Relaxed point defects in KAg3GaTa3O12 (R-3)

Each is one defect in a periodic cell, named by the atoms that it adds and removes. Nearby atoms may have rearranged, and its site needn't be the most stable one. Unless it was free, the lattice is the bulk crystal's, which may come from another functional.

One O vacancy (Ag12Ga4K4O47Ta12, net moment 6 μB), relaxed in r2SCAN:
79
Lattice="0 -6.3385 8.9616 -5.4893 3.1693 8.9616 0 0 -26.8848" pbc="T T T"
Ga -0.129 -0.172 -23.363
O -2.694 0.232 -20.521
K -0.01 -0.005 -20.142
O -1.639 -2.222 -19.726
Ta -0.029 -3.142 -18.992
O -1.654 0.37 -17.959
Ag -2.737 -1.56 -17.893
O -1.111 -3.906 -17.534
Ga -0.032 0.007 -16.804
O -4.975 1.651 -15.706
O -1.173 -1.12 -15.645
Ta -2.683 -1.562 -14.602
O -2.739 0.297 -13.838
O -0.374 -4.77 -13.473
K -0.013 0.005 -13.461
Ag -2.761 -4.708 -13.424
O -1.543 -2.203 -13.109
Ta -0.018 -3.18 -12.344
Ta -2.717 1.566 -12.287
O -4.396 0.676 -11.58
Ag -2.876 -1.564 -11.286
O -3.946 -3.625 -11.167
O -1.581 0.443 -11.247
O -1.161 -3.886 -10.881
Ta -2.775 -4.731 -10.112
O -3.96 -0.994 -9.205
O -1.001 -1.111 -8.985
O -5.105 1.572 -8.995
O -2.811 -3.392 -8.55
Ta -2.489 -1.503 -8.043
O -2.761 0.142 -7.038
Ag -2.754 -4.721 -6.706
O -0.526 -4.716 -6.716
Ag -5.426 -0.126 -6.71
O -1.678 -2.198 -6.361
Ta -0.002 -3.14 -5.582
Ta -2.788 1.59 -5.591
O -4.36 0.703 -4.832
O -3.876 -3.49 -4.512
Ag -2.777 -1.587 -4.495
O -1.662 0.326 -4.508
O -1.157 -3.866 -4.14
Ga -0.057 -0.005 -3.354
O -3.906 -0.976 -2.636
O -4.96 1.569 -2.277
Ag -0.03 -3.122 -2.24
O -1.17 -1.191 -2.191
Ag -2.747 1.557 -2.224
O -2.812 -3.407 -1.925
Ta -2.762 -1.599 -1.116
O -2.732 0.277 -0.374
Ag -2.773 -4.706 0.047
O -4.309 -2.072 -0.024
Ag -5.437 -0.089 -0.016
K -0.013 -0.006 -0.012
O -0.415 -4.733 0.051
O -1.554 -2.2 0.365
Ta -0.014 -3.181 1.096
O -4.353 0.737 1.912
Ag -2.784 -1.582 2.218
O -1.526 0.431 2.231
O -3.905 -3.62 2.279
O -1.108 -3.875 2.659
O -3.944 -0.961 4.132
O -5.111 1.588 4.439
Ag -0.001 -3.258 4.512
O -1.133 -1.352 4.581
O -2.816 -3.474 4.902
Ta -2.805 -1.586 5.636
O -4.377 -1.953 6.678
O -0.546 -4.747 6.756
Ga -5.401 -3.114 7.795
O -4.357 0.719 8.623
O -3.808 -3.497 9
Ta -2.725 -4.76 10.123
O -3.9 -0.944 10.815
K -5.453 -3.13 11.253
O -2.793 -3.394 11.562
O -4.373 -1.933 13.435
